Relaxed point defects in FeCo4 (I4/m)

Each is one defect in a periodic cell, named by the atoms that it adds and removes. Nearby atoms may have rearranged, and its site needn't be the most stable one. Unless it was free, the lattice is the bulk crystal's, which may come from another functional.

One interstitial H atom (Co32Fe8H, net moment 83.9 μB), relaxed in r2SCAN with the lattice free:
41
Lattice="0.0257 -6.3039 5.6041 6.342 -0.0256 5.6041 -0.0257 6.3039 5.6041" pbc="T T T"
Co 0.626 -1.894 4.186
H 3.16 -0.023 4.186
Co 1.709 0.701 4.186
Co 1.288 -3.799 5.576
Co 2.532 -1.283 5.566
Co 3.788 1.236 5.566
Co 1.235 2.528 5.613
Co 1.908 -5.677 7.007
Fe 3.173 -3.175 6.988
Co 0.641 -1.891 6.967
Co 4.438 -0.674 6.968
Co 1.882 0.627 6.968
Co 5.68 1.844 6.967
Fe 3.147 3.128 6.988
Co 0.615 4.413 7.009
Co 3.814 -5.068 8.41
Co 1.26 -3.776 8.362
Co 5.058 -2.551 8.399
Co 2.527 -1.28 8.374
Fe 0.025 -0.004 8.375
Fe 6.296 -0.043 8.375
Co 3.794 1.233 8.374
Co 1.263 2.505 8.399
Co 5.06 3.729 8.362
Co 2.507 5.021 8.41
Co 5.72 -4.457 9.79
Fe 3.151 -3.167 9.79
Co 0.646 -1.897 9.79
Co 4.421 -0.665 9.79
Co 1.9 0.618 9.79
Co 5.674 1.85 9.79
Fe 3.17 3.12 9.79
Co 4.586 5.556 9.79
Co 5.058 -2.551 11.18
Co 2.527 -1.28 11.206
Fe 0.025 -0.004 11.204
Fe 6.296 -0.043 11.204
Co 3.794 1.233 11.206
Co 5.06 3.729 11.217
Co 4.438 -0.674 12.611
Co 5.68 1.844 12.613

Cu in place of one Fe atom (Co64CuFe15, net moment 165.9 μB), relaxed in r2SCAN:
80
Lattice="6.2966 -6.2966 -5.6175 -6.2966 -6.2966 -5.6175 -6.2966 6.2966 -5.6175" pbc="T T T"
Co -3.783 -7.561 -14.039
Co -5.032 -3.783 -14.039
Co -1.885 -6.931 -12.64
Co -4.415 -5.662 -12.638
Co -6.931 -4.415 -12.638
Fe -9.446 -3.144 -12.636
Fe -3.144 -3.147 -12.636
Co -5.663 -1.885 -12.64
Co -1.265 -8.807 -11.235
Co -3.784 -7.561 -11.235
Co -2.515 -5.033 -11.235
Co -5.032 -3.784 -11.235
Co -7.56 -2.515 -11.235
Co -1.246 -2.482 -11.235
Co -3.786 -1.265 -11.235
Co -10.112 -1.246 -11.235
Co -0.646 -10.681 -9.808
Co 0.635 -8.183 -9.831
Co -1.885 -6.931 -9.83
Co -4.415 -5.662 -9.832
Co -6.931 -4.415 -9.832
Co -0.635 -4.41 -9.831
Fe -9.446 -3.144 -9.834
Fe -3.144 -3.147 -9.834
Co -5.663 -1.885 -9.83
Co 0.646 -1.912 -9.808
Co -8.183 -0.635 -9.831
Co -1.912 -0.646 -9.808
Co -10.681 0.646 -9.808
Co -4.41 0.635 -9.831
Fe 0 0 -8.455
Co -1.265 -8.812 -8.424
Co -3.783 -7.561 -8.431
Co 2.515 -7.562 -8.428
Fe 0 -6.297 -8.426
Co -2.515 -5.031 -8.428
Co -5.032 -3.783 -8.431
Co 1.265 -3.782 -8.424
Co -7.562 -2.515 -8.428
Co -1.264 -2.514 -8.422
Co -3.782 -1.265 -8.424
Fe -6.297 0 -8.426
Co -8.812 1.265 -8.424
Co -2.514 1.264 -8.422
Co -5.031 2.515 -8.428
Co -1.886 -6.932 -7.021
Co 4.384 -6.943 -7.045
Co -4.384 -5.65 -7.045
Co 1.886 -5.662 -7.021
Co -6.943 -4.384 -7.045
Co -0.634 -4.412 -7.023
Fe 3.15 -3.153 -7.019
Fe -3.153 -3.15 -7.019
Co -5.662 -1.886 -7.021
Co 0.634 -1.882 -7.021
Co -1.882 -0.634 -7.021
Co -4.412 0.634 -7.023
Co -6.932 1.886 -7.021
Co -5.65 4.384 -7.045
Fe 0 -6.297 -5.618
Co 3.815 -5.051 -5.618
Co -2.511 -5.031 -5.618
Co -5.051 -3.815 -5.618
Co 1.264 -3.782 -5.618
Co -1.265 -2.513 -5.618
Co -3.782 -1.264 -5.618
Fe -6.297 0 -5.618
Fe 0 0 -5.618
Co -2.513 1.265 -5.618
Co -5.031 2.511 -5.618
Co -0.634 -4.412 -4.212
Fe 3.15 -3.153 -4.217
Fe -3.153 -3.15 -4.217
Co 0.634 -1.882 -4.214
Co -1.882 -0.634 -4.214
Co -4.412 0.634 -4.212
Co -1.264 -2.514 -2.813
Fe 0 0 -2.78
Co -2.514 1.264 -2.813
Cu 0 0 0

Cu in place of one Co atom (Co63CuFe16, net moment 166.8 μB), relaxed in r2SCAN:
80
Lattice="6.2966 -6.2966 -5.6175 -6.2966 -6.2966 -5.6175 -6.2966 6.2966 -5.6175" pbc="T T T"
Co -5.033 -3.783 -14.061
Co -3.78 -7.565 -14.04
Fe -6.294 -6.295 -14.041
Fe -3.143 -9.446 -12.636
Co -1.881 -6.932 -12.637
Co -4.409 -5.661 -12.638
Co -6.929 -4.413 -12.638
Fe -9.442 -3.148 -12.638
Fe -3.146 -3.146 -12.638
Co -5.657 -1.884 -12.638
Co -1.239 -8.818 -11.234
Co -3.779 -7.561 -11.234
Fe -6.295 -6.294 -11.234
Co -2.511 -5.031 -11.234
Co -5.029 -3.782 -11.234
Co -7.557 -2.513 -11.234
Co -1.261 -2.509 -11.234
Co -10.074 -1.261 -11.234
Co -3.779 -1.264 -11.234
Co -0.66 -10.713 -9.811
Fe -3.143 -9.446 -9.832
Co 0.632 -8.155 -9.804
Co -1.881 -6.932 -9.831
Co -4.41 -5.661 -9.83
Co -6.929 -4.413 -9.83
Co -0.63 -4.409 -9.83
Fe -9.442 -3.148 -9.83
Fe -3.146 -3.146 -9.83
Co -5.657 -1.884 -9.83
Co 0.641 -1.878 -9.833
Co -8.176 -0.635 -9.829
Co -1.875 -0.632 -9.832
Co -10.692 0.615 -9.805
Co -4.412 0.636 -9.829
Co -1.263 -8.809 -8.421
Co -3.78 -7.565 -8.428
Co 2.519 -7.557 -8.422
Fe -6.294 -6.295 -8.427
Fe 0.002 -6.293 -8.424
Co -2.508 -5.032 -8.431
Co -5.033 -3.783 -8.407
Co 1.268 -3.78 -8.425
Co -7.559 -2.512 -8.429
Co -1.254 -2.51 -8.431
Co -3.777 -1.26 -8.428
Fe -6.294 0.004 -8.426
Co -8.804 1.265 -8.42
Co -2.517 1.263 -8.419
Co -5.028 2.517 -8.426
Co -1.88 -6.931 -7.022
Co 4.421 -6.928 -7.019
Co -4.396 -5.682 -7.045
Co 1.885 -5.661 -7.022
Co -6.957 -4.417 -7.039
Co -0.635 -4.41 -7.02
Fe -3.124 -3.139 -7.037
Co -5.665 -1.858 -7.046
Co 0.64 -1.883 -7.021
Co -1.883 -0.635 -7.018
Co -4.411 0.638 -7.017
Co -6.927 1.888 -7.02
Co -5.656 4.419 -7.018
Fe -6.278 -6.269 -5.616
Fe 0.004 -6.296 -5.616
Co -2.526 -5.031 -5.616
Co 3.783 -5.036 -5.616
Cu -5.048 -3.778 -5.617
Co 1.268 -3.783 -5.616
Co -1.256 -2.51 -5.616
Co -3.794 -1.274 -5.616
Fe -6.295 0.002 -5.616
Co -2.511 1.268 -5.616
Co -5.029 2.518 -5.616
Co -0.635 -4.41 -4.213
Fe -3.124 -3.139 -4.196
Co 0.64 -1.883 -4.212
Co -1.883 -0.635 -4.215
Co -4.411 0.638 -4.215
Co -1.255 -2.51 -2.802
Co -2.516 1.263 -2.813

Mg in place of one Fe atom (Co64Fe15Mg, net moment 165.3 μB), relaxed in r2SCAN:
80
Lattice="6.2966 -6.2966 -5.6175 -6.2966 -6.2966 -5.6175 -6.2966 6.2966 -5.6175" pbc="T T T"
Co -3.777 -7.559 -14.036
Fe -6.293 -6.295 -14.05
Co -5.03 -3.779 -14.036
Fe -3.144 -9.444 -12.636
Co -1.879 -6.926 -12.637
Co -4.408 -5.659 -12.634
Co -6.93 -4.409 -12.634
Fe -9.443 -3.146 -12.636
Fe -3.144 -3.146 -12.636
Co -5.662 -1.88 -12.637
Co -1.264 -8.805 -11.234
Co -3.778 -7.559 -11.234
Fe -6.293 -6.295 -11.234
Co -2.509 -5.029 -11.234
Co -5.029 -3.779 -11.234
Co -7.56 -2.511 -11.234
Co -1.253 -2.502 -11.234
Co -10.087 -1.255 -11.234
Co -3.783 -1.265 -11.234
Co -0.65 -10.653 -9.786
Fe -3.144 -9.444 -9.832
Co 0.634 -8.178 -9.83
Co -1.879 -6.926 -9.831
Co -4.408 -5.659 -9.834
Co -6.93 -4.409 -9.834
Co -0.628 -4.411 -9.83
Fe -9.443 -3.146 -9.832
Fe -3.144 -3.145 -9.832
Co -5.662 -1.88 -9.831
Co 0.656 -1.937 -9.786
Co -1.936 -0.651 -9.785
Co -8.177 -0.629 -9.83
Co -4.41 0.633 -9.83
Co -10.651 0.655 -9.786
Co -1.268 -8.796 -8.415
Co -3.777 -7.559 -8.432
Co 2.505 -7.566 -8.436
Fe -6.293 -6.295 -8.418
Fe 0.003 -6.295 -8.425
Co -2.498 -5.023 -8.436
Co -5.03 -3.778 -8.432
Co 1.275 -3.794 -8.414
Co -7.565 -2.499 -8.436
Co -1.261 -2.514 -8.419
Co -3.792 -1.27 -8.414
Fe -6.294 0.002 -8.425
Co -8.795 1.273 -8.415
Co -2.513 1.266 -8.419
Co -5.022 2.503 -8.436
Co 4.361 -6.948 -7.065
Co -4.355 -5.642 -7.065
Co -6.947 -4.356 -7.065
Co -5.64 4.359 -7.065
Co -1.88 -6.926 -7.02
Co 1.887 -5.664 -7.02
Co -0.628 -4.413 -7.019
Fe -3.146 -3.148 -7.018
Co -5.663 -1.882 -7.02
Co 0.639 -1.884 -7.016
Co -1.882 -0.634 -7.016
Co -4.411 0.633 -7.019
Co -6.925 1.885 -7.02
Mg -6.294 -6.295 -5.616
Fe 0.003 -6.295 -5.616
Co -2.507 -5.028 -5.617
Co 3.797 -5.038 -5.616
Co -5.037 -3.792 -5.616
Co 1.269 -3.782 -5.616
Co -1.261 -2.514 -5.616
Co -3.781 -1.264 -5.616
Fe -6.294 0.002 -5.616
Co -2.513 1.266 -5.616
Co -5.027 2.512 -5.616
Co -0.628 -4.413 -4.214
Fe -3.146 -3.148 -4.215
Co 0.639 -1.884 -4.217
Co -1.882 -0.634 -4.217
Co -4.412 0.633 -4.214
Co -1.261 -2.514 -2.814
Co -2.513 1.266 -2.814

Mg in place of one Co atom (Co63Fe16Mg, net moment 166 μB), relaxed in r2SCAN:
80
Lattice="6.2966 -6.2966 -5.6175 -6.2966 -6.2966 -5.6175 -6.2966 6.2966 -5.6175" pbc="T T T"
Co -3.773 -7.578 -14.031
Fe -6.292 -6.295 -14.039
Co -5.028 -3.78 -14.037
Co -1.88 -6.93 -12.638
Co -4.406 -5.664 -12.634
Co -6.93 -4.414 -12.634
Fe -3.142 -3.144 -12.634
Co -5.66 -1.879 -12.633
Co -1.266 -8.807 -11.234
Co -3.779 -7.565 -11.234
Fe -6.293 -6.295 -11.234
Fe -0.002 -6.295 -11.234
Co -2.51 -5.03 -11.234
Co -5.027 -3.781 -11.234
Co -7.557 -2.514 -11.234
Co -1.259 -2.509 -11.234
Co -10.07 -1.26 -11.234
Co -3.78 -1.261 -11.234
Co -0.691 -10.725 -9.786
Co 0.624 -8.131 -9.782
Co -1.88 -6.93 -9.83
Co -4.406 -5.664 -9.834
Co -6.93 -4.414 -9.834
Co -0.628 -4.407 -9.833
Fe -3.142 -3.144 -9.834
Co -5.66 -1.879 -9.835
Co 0.647 -1.881 -9.833
Co -8.178 -0.634 -9.83
Co -1.878 -0.632 -9.831
Co -10.679 0.589 -9.786
Co -4.415 0.638 -9.83
Co -1.263 -8.81 -8.419
Co -3.773 -7.578 -8.437
Co 2.518 -7.554 -8.418
Fe -6.292 -6.295 -8.429
Fe -0.004 -6.281 -8.416
Co -2.506 -5.031 -8.434
Co -5.028 -3.78 -8.431
Co 1.267 -3.781 -8.426
Co -7.56 -2.513 -8.431
Co -1.245 -2.505 -8.438
Co -3.779 -1.257 -8.432
Fe -6.3 0.016 -8.434
Co -8.802 1.265 -8.416
Co -2.531 1.257 -8.408
Co -5.03 2.515 -8.424
Co -4.382 -5.707 -7.064
Co -6.988 -4.429 -7.064
Fe -3.09 -3.127 -7.06
Co -5.673 -1.834 -7.068
Co -1.881 -6.93 -7.02
Co 4.419 -6.928 -7.02
Co 1.882 -5.658 -7.02
Co -0.632 -4.405 -7.02
Fe 3.148 -3.152 -7.021
Co 0.642 -1.883 -7.021
Co -1.879 -0.634 -7.018
Co -4.416 0.635 -7.017
Co -6.925 1.889 -7.017
Fe -3.146 3.146 -7.018
Co -5.65 4.416 -7.017
Fe -6.287 -6.289 -5.616
Fe 0.001 -6.292 -5.616
Co -2.514 -5.026 -5.616
Co 3.78 -5.039 -5.616
Mg -5.072 -3.784 -5.616
Co 1.267 -3.782 -5.616
Co -1.248 -2.506 -5.616
Co -3.783 -1.268 -5.616
Co -2.514 1.265 -5.616
Co -5.028 2.517 -5.616
Co -0.632 -4.405 -4.213
Fe 3.148 -3.152 -4.212
Fe -3.091 -3.127 -4.173
Co 0.642 -1.883 -4.211
Co -1.879 -0.634 -4.215
Co -4.416 0.635 -4.216
Fe -3.146 3.146 -4.215
Co -1.245 -2.505 -2.795
Co -2.531 1.257 -2.825

Li in place of one Fe atom (Co64Fe15Li, net moment 165.5 μB), relaxed in r2SCAN:
80
Lattice="6.2966 -6.2966 -5.6175 -6.2966 -6.2966 -5.6175 -6.2966 6.2966 -5.6175" pbc="T T T"
Fe -6.293 -6.295 -14.068
Co -3.784 -7.557 -14.045
Co -5.032 -3.785 -14.045
Fe -3.145 -9.445 -12.636
Co -1.881 -6.931 -12.639
Co -4.411 -5.66 -12.638
Co -6.928 -4.412 -12.638
Fe -9.442 -3.145 -12.636
Fe -3.144 -3.146 -12.636
Co -5.658 -1.882 -12.639
Co -1.259 -8.813 -11.234
Co -3.78 -7.559 -11.234
Fe -6.293 -6.295 -11.234
Co -2.513 -5.033 -11.234
Co -5.029 -3.781 -11.234
Co -7.555 -2.515 -11.234
Co -1.247 -2.488 -11.234
Co -3.776 -1.26 -11.234
Co -10.1 -1.248 -11.234
Co -0.639 -10.689 -9.817
Fe -3.145 -9.445 -9.832
Co 0.641 -8.179 -9.83
Co -1.881 -6.931 -9.829
Co -4.411 -5.661 -9.83
Co -6.928 -4.412 -9.83
Co -0.635 -4.411 -9.83
Fe -9.442 -3.145 -9.832
Fe -3.144 -3.146 -9.832
Co -5.658 -1.882 -9.829
Co 0.645 -1.901 -9.817
Co -8.178 -0.636 -9.83
Co -1.9 -0.64 -9.817
Co -10.687 0.643 -9.817
Co -4.409 0.64 -9.83
Co -1.261 -8.812 -8.426
Co -3.784 -7.557 -8.423
Co 2.519 -7.559 -8.425
Fe -6.294 -6.295 -8.4
Fe 0.003 -6.295 -8.425
Co -2.513 -5.031 -8.425
Co -5.032 -3.785 -8.423
Co 1.267 -3.778 -8.426
Co -7.558 -2.515 -8.425
Co -1.258 -2.508 -8.427
Co -3.777 -1.262 -8.425
Fe -6.293 0.002 -8.425
Co -8.81 1.266 -8.425
Co -2.506 1.263 -8.427
Co -5.029 2.518 -8.425
Co -1.881 -6.933 -7.021
Co 4.396 -6.937 -7.033
Co -4.39 -5.653 -7.033
Co 1.887 -5.657 -7.021
Co -6.935 -4.392 -7.033
Co -0.633 -4.411 -7.022
Fe -3.147 -3.147 -7.019
Co -5.656 -1.883 -7.02
Co 0.638 -1.881 -7.02
Co -1.879 -0.633 -7.02
Co -4.41 0.638 -7.021
Co -6.931 1.886 -7.02
Co -5.652 4.396 -7.033
Li -6.293 -6.294 -5.616
Fe 0.003 -6.295 -5.616
Co -2.514 -5.033 -5.617
Co 3.81 -5.045 -5.617
Co -5.043 -3.805 -5.616
Co 1.265 -3.779 -5.616
Co -1.261 -2.512 -5.617
Co -3.777 -1.26 -5.617
Fe -6.294 0.002 -5.616
Co -2.51 1.266 -5.616
Co -5.031 2.52 -5.616
Co -0.633 -4.411 -4.211
Fe -3.147 -3.147 -4.214
Co 0.638 -1.881 -4.213
Co -1.879 -0.633 -4.213
Co -4.41 0.638 -4.211
Co -1.258 -2.508 -2.805
Co -2.506 1.263 -2.806

Li in place of one Co atom (Co63Fe16Li, net moment 166.4 μB), relaxed in r2SCAN:
80
Lattice="6.2966 -6.2966 -5.6175 -6.2966 -6.2966 -5.6175 -6.2966 6.2966 -5.6175" pbc="T T T"
Co -5.033 -3.783 -14.053
Co -3.78 -7.563 -14.041
Fe -6.292 -6.29 -14.048
Fe -3.147 -9.443 -12.638
Co -1.881 -6.93 -12.637
Co -4.409 -5.661 -12.638
Co -6.928 -4.412 -12.638
Fe -9.442 -3.145 -12.638
Fe -3.144 -3.147 -12.639
Co -5.656 -1.884 -12.637
Co -1.25 -8.811 -11.234
Co -3.782 -7.561 -11.234
Fe -6.295 -6.295 -11.234
Co -2.511 -5.031 -11.234
Co -5.027 -3.782 -11.234
Co -7.556 -2.513 -11.234
Co -1.261 -2.511 -11.234
Co -10.077 -1.252 -11.234
Co -3.779 -1.263 -11.234
Co -0.654 -10.707 -9.817
Fe -3.147 -9.443 -9.83
Co 0.638 -8.169 -9.812
Co -1.881 -6.93 -9.83
Co -4.409 -5.661 -9.83
Co -6.928 -4.411 -9.831
Co -0.63 -4.412 -9.831
Fe -9.441 -3.145 -9.83
Fe -3.144 -3.147 -9.829
Co -5.656 -1.884 -9.832
Co 0.64 -1.88 -9.832
Co -8.176 -0.635 -9.829
Co -1.877 -0.632 -9.831
Co -10.691 0.626 -9.814
Co -4.409 0.637 -9.828
Co -1.257 -8.81 -8.427
Co -3.78 -7.562 -8.427
Co 2.518 -7.56 -8.425
Fe -6.292 -6.289 -8.42
Fe 0.004 -6.296 -8.426
Co -2.511 -5.031 -8.427
Co -5.033 -3.783 -8.415
Co 1.267 -3.781 -8.426
Co -7.553 -2.513 -8.423
Co -1.259 -2.511 -8.428
Co -3.779 -1.263 -8.425
Fe -6.293 0 -8.424
Co -8.808 1.266 -8.424
Co -2.514 1.264 -8.42
Co -5.029 2.516 -8.425
Co -1.879 -6.932 -7.021
Co 4.42 -6.928 -7.019
Co -4.394 -5.67 -7.036
Co 1.887 -5.66 -7.022
Co -6.951 -4.41 -7.034
Co -0.635 -4.411 -7.021
Fe -3.137 -3.144 -7.026
Co -5.658 -1.872 -7.038
Co 0.637 -1.883 -7.022
Co -1.882 -0.635 -7.019
Co -4.409 0.637 -7.018
Co -6.926 1.885 -7.02
Co -5.656 4.417 -7.018
Fe -6.282 -6.273 -5.616
Fe 0.005 -6.296 -5.616
Co -2.521 -5.032 -5.616
Co 3.79 -5.031 -5.616
Li -5.078 -3.786 -5.616
Co 1.266 -3.783 -5.616
Co -1.257 -2.511 -5.616
Co -3.787 -1.271 -5.616
Fe -6.292 -0.006 -5.616
Co -2.51 1.269 -5.616
Co -5.028 2.517 -5.616
Co -0.635 -4.411 -4.212
Fe -3.136 -3.144 -4.206
Co 0.637 -1.882 -4.21
Co -1.881 -0.635 -4.213
Co -4.409 0.637 -4.215
Co -1.258 -2.511 -2.805
Co -2.514 1.264 -2.813

As in place of one Fe atom (AsCo64Fe15, net moment 165.4 μB), relaxed in r2SCAN:
80
Lattice="6.2966 -6.2966 -5.6175 -6.2966 -6.2966 -5.6175 -6.2966 6.2966 -5.6175" pbc="T T T"
Co -3.776 -7.56 -14.04
Fe -6.294 -6.295 -14.026
Co -5.029 -3.778 -14.04
Fe -3.143 -9.439 -12.64
Co -1.88 -6.928 -12.638
Co -4.409 -5.659 -12.641
Co -6.93 -4.41 -12.641
Fe -3.149 -3.144 -12.64
Co -5.661 -1.882 -12.638
Co -1.263 -8.803 -11.234
Co -3.781 -7.556 -11.234
Fe -6.293 -6.295 -11.234
Co -2.512 -5.031 -11.234
Co -5.032 -3.782 -11.234
Co -7.558 -2.513 -11.234
Co -1.279 -2.546 -11.234
Co -10.043 -1.281 -11.234
Co -3.785 -1.264 -11.234
Co -0.635 -10.699 -9.825
Fe -3.143 -9.439 -9.828
Co 0.638 -8.176 -9.826
Co -1.88 -6.928 -9.83
Co -4.409 -5.659 -9.827
Co -6.93 -4.41 -9.827
Co -0.633 -4.414 -9.825
Fe -3.149 -3.144 -9.828
Co -5.661 -1.882 -9.83
Co 0.641 -1.89 -9.826
Co -8.175 -0.634 -9.825
Co -1.888 -0.636 -9.826
Co -10.698 0.64 -9.825
Co -4.412 0.637 -9.826
Co -1.26 -8.812 -8.428
Co -3.776 -7.56 -8.428
Co 2.52 -7.558 -8.422
Fe -6.293 -6.295 -8.442
Fe 0.003 -6.295 -8.425
Co -2.514 -5.032 -8.422
Co -5.029 -3.778 -8.428
Co 1.266 -3.778 -8.428
Co -7.557 -2.515 -8.422
Co -1.262 -2.515 -8.423
Co -3.776 -1.261 -8.429
Fe -6.293 0.002 -8.425
Co -8.81 1.265 -8.428
Co -2.514 1.267 -8.423
Co -5.031 2.519 -8.422
Co -1.878 -6.931 -7.025
Co 4.409 -6.933 -7.024
Co -4.401 -5.657 -7.025
Co 1.884 -5.659 -7.025
Co -6.932 -4.403 -7.025
Co -0.63 -4.412 -7.021
Fe -3.141 -3.149 -7.022
Co -5.658 -1.879 -7.025
Co 0.639 -1.883 -7.023
Co -1.882 -0.635 -7.023
Co -4.41 0.635 -7.021
Co -6.929 1.883 -7.025
Fe -3.148 3.146 -7.022
Co -5.656 4.407 -7.025
As -6.293 -6.294 -5.616
Fe 0.003 -6.295 -5.616
Co -2.505 -5.029 -5.616
Co 3.752 -5.013 -5.617
Co 1.267 -3.78 -5.616
Co -5.011 -3.748 -5.616
Co -1.258 -2.511 -5.616
Co -3.779 -1.262 -5.616
Fe -6.293 0.002 -5.616
Co -2.51 1.263 -5.616
Co -5.028 2.51 -5.616
Co -0.63 -4.412 -4.212
Fe -3.141 -3.149 -4.211
Co 0.639 -1.883 -4.21
Co -1.882 -0.635 -4.21
Co -4.41 0.635 -4.212
Fe -3.147 3.146 -4.211
Co -1.262 -2.515 -2.81
Co -2.514 1.267 -2.81

As in place of one Co atom (AsCo63Fe16, net moment 166.3 μB), relaxed in r2SCAN:
80
Lattice="6.2966 -6.2966 -5.6175 -6.2966 -6.2966 -5.6175 -6.2966 6.2966 -5.6175" pbc="T T T"
Co -3.778 -7.565 -14.041
Fe -6.293 -6.296 -14.038
Co -5.023 -3.775 -13.999
Co -1.879 -6.926 -12.64
Co -4.406 -5.667 -12.637
Co -6.931 -4.415 -12.637
Fe -3.138 -3.142 -12.632
Co -5.662 -1.875 -12.634
Co -1.304 -8.792 -11.234
Co -3.781 -7.563 -11.234
Fe -6.291 -6.296 -11.234
Co -2.51 -5.028 -11.234
Co -5.026 -3.783 -11.234
Co -7.556 -2.515 -11.234
Co -1.257 -2.509 -11.234
Co -10.07 -1.263 -11.234
Co -3.782 -1.26 -11.234
Fe -0.005 -0.021 -11.234
Co -0.647 -10.714 -9.817
Co 0.633 -8.167 -9.818
Co -1.879 -6.926 -9.828
Co -4.406 -5.667 -9.831
Co -6.931 -4.415 -9.831
Co -0.63 -4.409 -9.832
Fe -3.138 -3.142 -9.836
Co -5.662 -1.875 -9.834
Co 0.642 -1.881 -9.827
Co -8.181 -0.635 -9.827
Co -1.881 -0.627 -9.83
Co -10.7 0.622 -9.816
Co -4.413 0.638 -9.83
Co -5.022 -3.775 -8.47
Co -1.263 -8.81 -8.421
Co -3.778 -7.565 -8.427
Co 2.518 -7.558 -8.422
Fe -6.293 -6.295 -8.43
Fe 0.003 -6.297 -8.427
Co -2.508 -5.029 -8.429
Co 1.266 -3.781 -8.428
Co -7.56 -2.514 -8.429
Co -1.261 -2.511 -8.426
Co -3.779 -1.262 -8.428
Fe -6.294 0 -8.423
Co -8.805 1.268 -8.422
Co -2.517 1.264 -8.419
Co -5.03 2.515 -8.423
Co -1.884 -6.932 -7.024
Co 4.416 -6.923 -7.021
Co -4.404 -5.674 -7.034
Co 1.884 -5.658 -7.02
Co -6.943 -4.417 -7.033
Co -0.627 -4.41 -7.027
Fe -3.125 -3.14 -7.04
Fe 3.146 -3.148 -7.027
Co -5.663 -1.871 -7.033
Co 0.641 -1.883 -7.021
Co -1.874 -0.635 -7.022
Co -4.412 0.636 -7.023
Co -6.927 1.887 -7.018
Fe -3.146 3.147 -7.018
Co -5.655 4.416 -7.023
Fe 0.002 -6.29 -5.616
Co -2.479 -5.04 -5.616
Co 3.778 -5.03 -5.616
As -5.074 -3.801 -5.616
Co 1.266 -3.781 -5.616
Co -1.258 -2.513 -5.616
Co -3.761 -1.237 -5.616
Fe -6.296 0.004 -5.616
Co -2.512 1.264 -5.616
Co -5.028 2.516 -5.616
Co -0.627 -4.41 -4.205
Fe -3.125 -3.14 -4.193
Fe 3.146 -3.148 -4.205
Co 0.641 -1.883 -4.212
Co -1.874 -0.635 -4.211
Co -4.412 0.636 -4.21
Fe -3.146 3.147 -4.215
Co -1.261 -2.511 -2.807
Co -2.517 1.265 -2.814

In in place of one Fe atom (Co64Fe15In, net moment 165.2 μB), relaxed in r2SCAN:
80
Lattice="6.2966 -6.2966 -5.6175 -6.2966 -6.2966 -5.6175 -6.2966 6.2966 -5.6175" pbc="T T T"
Co -3.77 -7.561 -14.027
Fe -6.294 -6.295 -14.03
Co -5.027 -3.771 -14.027
Fe -3.144 -9.444 -12.635
Co -1.878 -6.921 -12.635
Co -4.406 -5.657 -12.63
Co -6.931 -4.407 -12.63
Fe -9.443 -3.145 -12.635
Fe -3.144 -3.146 -12.636
Co -5.667 -1.88 -12.636
Co -1.269 -8.796 -11.234
Co -3.776 -7.558 -11.234
Fe -6.293 -6.295 -11.234
Co -2.506 -5.025 -11.234
Co -5.03 -3.777 -11.234
Co -7.563 -2.507 -11.234
Co -1.261 -2.518 -11.234
Co -10.071 -1.263 -11.234
Co -3.792 -1.271 -11.234
Co -0.661 -10.623 -9.758
Fe -3.144 -9.444 -9.833
Co 0.628 -8.178 -9.83
Co -1.877 -6.921 -9.832
Co -4.405 -5.657 -9.838
Co -6.931 -4.407 -9.838
Co -0.622 -4.412 -9.829
Fe -9.443 -3.145 -9.833
Fe -3.144 -3.146 -9.832
Co 0.667 -1.968 -9.758
Co -5.667 -1.879 -9.832
Co -1.967 -0.663 -9.757
Co -8.176 -0.623 -9.829
Co -4.41 0.626 -9.829
Co -10.622 0.666 -9.759
Co -1.273 -8.787 -8.408
Co -3.77 -7.561 -8.441
Co 2.495 -7.571 -8.443
Fe -6.294 -6.295 -8.439
Fe 0.003 -6.295 -8.425
Co -2.489 -5.018 -8.442
Co -5.027 -3.771 -8.441
Co 1.28 -3.803 -8.407
Co -7.57 -2.49 -8.443
Co -1.264 -2.522 -8.409
Co -3.801 -1.275 -8.407
Fe -6.293 0.002 -8.425
Co -8.786 1.278 -8.408
Co -2.52 1.269 -8.409
Co -5.017 2.493 -8.444
Co 4.33 -6.959 -7.093
Co -4.325 -5.631 -7.092
Co -6.958 -4.326 -7.093
Co -5.629 4.328 -7.093
Co -1.88 -6.92 -7.021
Co 1.886 -5.67 -7.021
Co -0.623 -4.414 -7.018
Fe -3.146 -3.148 -7.017
Co -5.669 -1.881 -7.021
Co 0.641 -1.886 -7.012
Co -1.885 -0.636 -7.012
Co -4.412 0.629 -7.018
Co -6.918 1.885 -7.021
In -6.294 -6.296 -5.617
Fe 0.003 -6.295 -5.616
Co -2.498 -5.023 -5.616
Co 3.78 -5.031 -5.616
Co -5.03 -3.776 -5.617
Co 1.273 -3.786 -5.616
Co -1.26 -2.516 -5.616
Co -3.784 -1.268 -5.616
Fe -6.293 0.002 -5.616
Co -2.514 1.265 -5.616
Co -5.021 2.503 -5.616
Co -0.624 -4.414 -4.215
Fe -3.146 -3.148 -4.216
Co 0.641 -1.886 -4.221
Co -1.885 -0.636 -4.221
Co -4.412 0.629 -4.215
Co -1.264 -2.522 -2.824
Co -2.521 1.269 -2.824
